Relaxed surfaces of Ni4TaPb (P4/nmm)

Miller indices refer to the conventional cell with roughly a = 3.6 Å, c = 14.2 Å. A slab's termination, or an adsorbate's site, needn't be the most stable one. Unless it was free, the lattice is the bulk crystal's, which may come from another functional.

A (001) slab with H added as an adsorbate (HNi32Pb8Ta8), relaxed in r2SCAN with the first 28 atoms held:
49
Lattice="7.1867 0 0 0 7.1867 0 0 0 26.2422" pbc="T T F"
Pb 0 1.797 6.195
Pb 3.593 1.797 6.195
Pb 0 5.39 6.195
Pb 3.593 5.39 6.195
Ni 0 0 8.233
Ni 3.593 0 8.233
Ni 1.797 1.797 8.233
Ni 5.39 1.797 8.233
Ni 0 3.593 8.233
Ni 3.593 3.593 8.233
Ni 1.797 5.39 8.233
Ni 5.39 5.39 8.233
Ta 1.797 0 10.004
Ta 5.39 0 10.004
Ni 0 1.797 10.037
Ni 3.593 1.797 10.037
Ta 1.797 3.593 10.004
Ta 5.39 3.593 10.004
Ni 0 5.39 10.037
Ni 3.593 5.39 10.037
Ni 0 0 11.871
Ni 3.593 0 11.871
Ni 1.797 1.797 11.871
Ni 5.39 1.797 11.871
Ni 0 3.593 11.871
Ni 3.593 3.593 11.871
Ni 1.797 5.39 11.871
Ni 5.39 5.39 11.871
Ta 0 1.797 13.73
Ta 3.593 1.797 13.73
Ni 1.795 3.595 13.712
Ni 5.391 3.595 13.712
Ta 0 5.39 13.705
Ta 3.593 5.39 13.73
Ni 1.795 7.185 13.712
Ni 5.391 7.185 13.712
Ni 0 0.004 15.529
Ni 1.793 1.797 15.506
Ni 5.393 1.797 15.506
Ni 0 3.589 15.529
Ni 3.593 3.597 15.506
Ni 1.801 5.39 15.529
Ni 5.386 5.39 15.529
Ni 3.593 7.183 15.506
H 0 5.39 15.854
Pb 1.837 0.04 17.558
Pb 5.35 0.04 17.558
Pb 1.837 3.553 17.558
Pb 5.35 3.553 17.558

A (001) slab with S added as an adsorbate (Ni32Pb8STa8), relaxed in r2SCAN with the first 28 atoms held:
49
Lattice="7.1867 0 0 0 7.1867 0 0 0 26.2422" pbc="T T F"
Pb 0 1.797 6.195
Pb 3.593 1.797 6.195
Pb 0 5.39 6.195
Pb 3.593 5.39 6.195
Ni 0 0 8.233
Ni 3.593 0 8.233
Ni 1.797 1.797 8.233
Ni 5.39 1.797 8.233
Ni 0 3.593 8.233
Ni 3.593 3.593 8.233
Ni 1.797 5.39 8.233
Ni 5.39 5.39 8.233
Ta 1.797 0 10.004
Ta 5.39 0 10.004
Ni 0 1.797 10.037
Ni 3.593 1.797 10.037
Ta 1.797 3.593 10.004
Ta 5.39 3.593 10.004
Ni 0 5.39 10.037
Ni 3.593 5.39 10.037
Ni 0 0 11.871
Ni 3.593 0 11.871
Ni 1.797 1.797 11.871
Ni 5.39 1.797 11.871
Ni 0 3.593 11.871
Ni 3.593 3.593 11.871
Ni 1.797 5.39 11.871
Ni 5.39 5.39 11.871
Ni 1.79 0.007 13.726
Ni 5.397 0.007 13.726
Ta 0 1.797 13.712
Ta 3.593 1.797 13.721
Ni 1.79 3.586 13.726
Ni 5.397 3.586 13.726
Ta 0 5.39 13.721
Ta 3.593 5.39 13.703
Ni 3.593 3.608 15.49
Ni 1.812 5.39 15.49
Ni 5.375 5.39 15.49
Ni 3.593 7.172 15.49
Ni 1.83 1.797 15.562
Ni 5.356 1.797 15.562
Ni 0 3.627 15.562
Ni 0 7.153 15.562
S 0 1.797 16.951
Pb 1.95 3.746 17.625
Pb 5.237 3.746 17.625
Pb 1.95 7.034 17.625
Pb 5.237 7.034 17.625
